Relaxed structures: Pmn21 Cu2HgSiSe4(110) on P63/mmc Zr2N2S(0001)

1 cell of Cu2HgSiSe4(110) on 6 of Zr2N2S(0001), with [001] along [1-100]; the film is strained by +3.4% and −4.8% in the plane and +0.4% along its normal. The learned potential PET-MAD placed the film on the substrate, for up to three pairs of terminations. DFT then relaxed up to 6 Å on each side of the interface, with the rest of the substrate held and the rest of the film rigid, and the same atoms of each slab alone.

The strained slab of Pmn21 Cu2HgSiSe4(110) alone (20 Cu, 10 Hg, 40 Se and 10 Si atoms), relaxed in r2SCAN+rVV10:
80
Lattice="0 6.2557 0 -10.8352 0 0 0 0 38.4" pbc="T T F"
Se -10.34 4.675 6.75
Se -2.259 1.13 7.215
Hg -10.774 2.224 7.518
Se -6.8 4.451 7.802
Cu -1.507 5.224 7.833
Si -8.861 5.117 8.444
Se -8.617 1.144 8.543
Cu -6.555 2.374 8.75
Se -3.153 4.16 9.08
Si -2.885 1.905 9.262
Se -4.951 0.989 9.643
Cu -5.399 4.804 9.667
Cu -9.876 1.964 10.396
Se -9.6 4.335 10.487
Se -1.338 1.45 10.916
Hg -1.359 5.047 10.876
Hg -6 1.932 11.952
Se -5.963 4.561 11.979
Se -8.537 1.198 12.328
Cu -8.268 5.095 12.318
Cu -2.178 1.968 13.088
Se -2.309 4.316 13.336
Si -4.447 5.097 13.637
Se -4.288 1.101 13.788
Se -9.4 4.228 14.22
Si -9.216 1.965 14.377
Se -0.524 1.187 14.672
Cu -0.662 5.084 14.933
Cu -5.407 1.966 15.693
Se -5.134 4.321 15.682
Se -7.733 1.455 16.064
Hg -7.707 5.071 16.084
Hg -1.452 1.953 17.103
Se -1.42 4.59 17.148
Se -4.015 1.198 17.519
Cu -3.747 5.095 17.509
Cu -8.492 1.968 18.278
Se -8.623 4.316 18.527
Si -10.761 5.097 18.828
Se -10.602 1.101 18.979
Se -4.879 4.228 19.411
Si -4.695 1.965 19.568
Se -6.838 1.187 19.863
Cu -6.976 5.084 20.124
Cu -0.886 1.966 20.884
Se -0.613 4.321 20.872
Se -3.212 1.455 21.255
Hg -3.186 5.071 21.275
Hg -7.765 1.953 22.294
Se -7.734 4.59 22.339
Se -10.329 1.198 22.71
Cu -10.06 5.095 22.7
Cu -3.971 1.968 23.469
Se -4.101 4.316 23.717
Si -6.239 5.097 24.018
Se -6.081 1.101 24.169
Se -0.357 4.228 24.601
Si -0.173 1.965 24.759
Se -2.316 1.187 25.054
Cu -2.454 5.084 25.314
Cu -7.199 1.966 26.075
Se -6.926 4.321 26.063
Se -9.526 1.455 26.445
Hg -9.5 5.071 26.466
Hg -3.289 1.919 27.519
Se -3.288 4.571 27.491
Se -5.879 1.208 27.921
Cu -5.584 5.088 27.993
Cu -10.058 1.696 28.773
Se -10.517 4.125 28.779
Si -1.748 5.036 29.146
Se -1.49 1.027 29.309
Cu -8.935 5.523 29.698
Se -6.855 4.284 29.852
Si -6.632 2 29.963
Cu -3.14 2.089 30.562
Se -8.678 1.339 30.652
Hg -4.697 5.328 30.928
Se -2.371 4.246 31.188
Se -5.144 1.542 31.637
